Relaxed structures: Fm-3m Al(111) on Pm-3m ZrIr3(111)

4 cells of Al(111) on 1 of ZrIr3(111), with [01-1] along [10-1]; the film is strained by −0.9% and −0.9% in the plane and +0.9% along its normal. The learned potential PET-MAD placed the film on the substrate, for up to three pairs of terminations. DFT then relaxed up to 6 Å on each side of the interface, with the rest of the substrate held and the rest of the film rigid, and the same atoms of each slab alone.

The interface (Al24Ir18Zr6), relaxed in r2SCAN+rVV10:
48
Lattice="5.5759 0 0 -2.7879 4.8288 0 0 0 38.4" pbc="T T F"
Ir 0.003 1.609 6.707
Zr 2.792 1.608 6.703
Ir -1.395 4.023 6.706
Ir 1.392 4.019 6.707
Ir 1.399 0.811 8.918
Ir 4.178 0.807 8.918
Zr -0.005 3.222 8.902
Ir 2.787 3.213 8.917
Zr 0 0 11.199
Ir 2.788 0 11.199
Ir -1.394 2.414 11.199
Ir 1.394 2.414 11.199
Zr 2.791 1.608 13.434
Ir 0.002 1.617 13.48
Ir -1.386 4.02 13.484
Ir 1.389 4.019 13.48
Ir 1.417 0.815 15.728
Ir 4.174 0.81 15.724
Ir 2.791 3.194 15.728
Zr 0.004 3.217 15.813
Zr -2.779 4.824 17.815
Ir 2.796 0.031 18.133
Ir 1.432 2.393 18.135
Ir 4.16 2.393 18.133
Al 0.006 3.217 20.028
Al 1.412 0.807 20.184
Al 4.178 0.809 20.182
Al 2.796 3.205 20.184
Al 0.002 1.626 22.456
Al 2.784 1.616 22.473
Al -1.38 4.02 22.456
Al 1.383 4.02 22.456
Al 2.77 0.014 24.77
Al 5.558 0.014 24.77
Al 1.376 2.428 24.77
Al 4.164 2.428 24.77
Al 1.376 0.818 27.087
Al 4.164 0.818 27.087
Al -0.018 3.233 27.087
Al 2.77 3.233 27.087
Al -0.013 1.623 29.397
Al 2.775 1.623 29.397
Al -1.407 4.037 29.397
Al 1.381 4.037 29.397
Al 2.778 0.007 31.727
Al 5.566 0.007 31.727
Al 1.384 2.422 31.727
Al 4.172 2.422 31.727

The strained slab of Fm-3m Al(111) alone (Al24), relaxed in r2SCAN+rVV10:
24
Lattice="5.5759 0 0 -2.7879 4.8288 0 0 0 25.6" pbc="T T F"
Al 1.393 0.805 7.002
Al 4.181 0.805 7.002
Al -0.001 3.22 7.002
Al 2.787 3.22 7.002
Al 0.003 1.616 9.332
Al 2.79 1.616 9.332
Al -1.391 4.031 9.332
Al 1.396 4.031 9.332
Al 0.001 0.011 11.642
Al 2.789 0.011 11.642
Al -1.393 2.425 11.642
Al 1.395 2.425 11.642
Al 1.395 0.815 13.958
Al 4.183 0.815 13.958
Al 0.001 3.23 13.958
Al 2.789 3.23 13.958
Al 0.005 1.62 16.268
Al 2.793 1.62 16.268
Al -1.389 4.034 16.268
Al 1.399 4.034 16.268
Al 0.009 0.004 18.599
Al 2.796 0.004 18.599
Al -1.385 2.419 18.599
Al 1.402 2.419 18.599
